Relaxed crystal structures

YGaN2 (Pmma), relaxed in r2SCAN:
{"group": "Pmma", "cell": {"a": 4.826, "b": 3.564, "c": 6.569}, "sites": [["Y", "2e", 0.25, 0, 0.184], ["Ga", "2f", 0.25, 0.5, 0.6595], ["N", "2e", 0.25, 0, 0.8175], ["N", "2f", 0.25, 0.5, 0.3718]]}
